Relaxed structures: C2F6S

In C2F6S, every S atom was replaced by O, Se or Te. Each began in the structure of C2F6S, and the atoms and the lattice relaxed within its symmetry.

C2F6S (P21/m), relaxed in rev-vdW-DF2 (VASP):
{"group": "P2_1/m", "cell": {"a": 5.661, "b": 7.155, "c": 6.174, "beta": 104.05}, "sites": [["C", "2e", 0.0248, 0.75, 0.1739], ["C", "2e", 0.2004, 0.25, 0.9961], ["F", "2e", 0.2266, 0.75, 0.0871], ["F", "2e", 0.3247, 0.25, 0.4529], ["F", "4f", 0.0468, 0.5967, 0.3103], ["F", "4f", 0.4241, 0.5892, 0.7283], ["S", "2e", 0.3776, 0.25, 0.2094]]}

C2F6O (P21/m), unstable to distortion according to a learned potential, relaxed in rev-vdW-DF2 (VASP):
{"group": "P2_1/m", "cell": {"a": 5.618, "b": 7.596, "c": 5.828, "beta": 117.91}, "sites": [["C", "2e", 0.0082, 0.75, 0.0758], ["C", "2e", 0.3202, 0.75, 0.1439], ["F", "2e", 0.167, 0.25, 0.1775], ["F", "2e", 0.178, 0.75, 0.6871], ["F", "4f", 0.0389, 0.106, 0.8144], ["F", "4f", 0.4409, 0.6064, 0.2927], ["O", "2e", 0.4009, 0.75, 0.9477]]}

C2F6Se (P21/m), unstable to distortion according to a learned potential, relaxed in rev-vdW-DF2 (VASP):
{"group": "P2_1/m", "cell": {"a": 5.76, "b": 7.639, "c": 5.907, "beta": 99.18}, "sites": [["C", "2e", 0.0196, 0.25, 0.6998], ["C", "2e", 0.127, 0.25, 0.9458], ["F", "2e", 0.0483, 0.75, 0.9234], ["F", "2e", 0.1678, 0.25, 0.5447], ["F", "4f", 0.2665, 0.1074, 0.0054], ["F", "4f", 0.3338, 0.5941, 0.6128], ["Se", "2e", 0.2913, 0.75, 0.3771]]}

C2F6Te (P21/m), unstable to distortion according to a learned potential, relaxed in rev-vdW-DF2 (VASP):
{"group": "P2_1/m", "cell": {"a": 5.868, "b": 7.61, "c": 6.06, "beta": 98.85}, "sites": [["C", "2e", 0.0554, 0.25, 0.8967], ["C", "2e", 0.2995, 0.25, 0.0026], ["F", "2e", 0.08, 0.75, 0.9381], ["F", "2e", 0.4584, 0.25, 0.8609], ["F", "4f", 0.0058, 0.6072, 0.2377], ["F", "4f", 0.3652, 0.5871, 0.638], ["Te", "2e", 0.3751, 0.25, 0.3317]]}

C2F6Se (P21/m), held on the lattice of C2F6S, relaxed in rev-vdW-DF2 (VASP):
{"group": "P2_1/m", "cell": {"a": 5.659, "b": 7.155, "c": 6.175, "beta": 104.07}, "sites": [["C", "2e", 0.0356, 0.75, 0.1917], ["C", "2e", 0.2257, 0.25, 0.9247], ["F", "2e", 0.1872, 0.75, 0.0499], ["F", "2e", 0.3299, 0.25, 0.4979], ["F", "4f", 0.0929, 0.5972, 0.327], ["F", "4f", 0.4139, 0.5801, 0.7375], ["Se", "2e", 0.3537, 0.25, 0.2048]]}
